Relaxed crystal structures

Hf2PTe2 (P-3m1), relaxed in r2SCAN+rVV10:
{"group": "P-3m1", "cell": {"a": 3.8, "c": 9.981}, "sites": [["Hf", "2d", "1/3", "2/3", 0.1425], ["P", "1a", 0, 0, 0], ["Te", "2d", "1/3", "2/3", 0.6719]]}

Hf2BCl2 (P-3m1), relaxed in r2SCAN+rVV10:
{"group": "P-3m1", "cell": {"a": 3.455, "c": 9}, "sites": [["Hf", "2d", "1/3", "2/3", 0.1381], ["B", "1a", 0, 0, 0], ["Cl", "2d", "1/3", "2/3", 0.6692]]}

Ta2BCl2 (P-3m1), relaxed in r2SCAN+rVV10:
{"group": "P-3m1", "cell": {"a": 3.364, "c": 8.742}, "sites": [["Ta", "2d", "1/3", "2/3", 0.1244], ["B", "1a", 0, 0, 0], ["Cl", "2d", "1/3", "2/3", 0.6736]]}

Ta2BBr2 (P-3m1), relaxed in r2SCAN+rVV10:
{"group": "P-3m1", "cell": {"a": 3.438, "c": 9.185}, "sites": [["Ta", "2d", "1/3", "2/3", 0.1159], ["B", "1a", 0, 0, 0], ["Br", "2d", "1/3", "2/3", 0.6761]]}

Ta2BTe2 (P-3m1), relaxed in r2SCAN+rVV10:
{"group": "P-3m1", "cell": {"a": 3.478, "c": 9.789}, "sites": [["Ta", "2d", "1/3", "2/3", 0.1192], ["B", "1a", 0, 0, 0], ["Te", "2d", "1/3", "2/3", 0.6808]]}

Th2OsCl2 (P-3m1), relaxed in r2SCAN+rVV10:
{"group": "P-3m1", "cell": {"a": 4.077, "c": 9.673}, "sites": [["Th", "2d", "1/3", "2/3", 0.1622], ["Os", "1a", 0, 0, 0], ["Cl", "2d", "1/3", "2/3", 0.6436]]}

Th2IrCl2 (P-3m1), relaxed in r2SCAN+rVV10:
{"group": "P-3m1", "cell": {"a": 4.11, "c": 9.612}, "sites": [["Th", "2d", "1/3", "2/3", 0.1637], ["Ir", "1a", 0, 0, 0], ["Cl", "2d", "1/3", "2/3", 0.6434]]}

Zr2BCl2 (P-3m1), relaxed in r2SCAN+rVV10:
{"group": "P-3m1", "cell": {"a": 3.5, "c": 9.069}, "sites": [["Zr", "2d", "1/3", "2/3", 0.1417], ["B", "1a", 0, 0, 0], ["Cl", "2d", "1/3", "2/3", 0.6672]]}
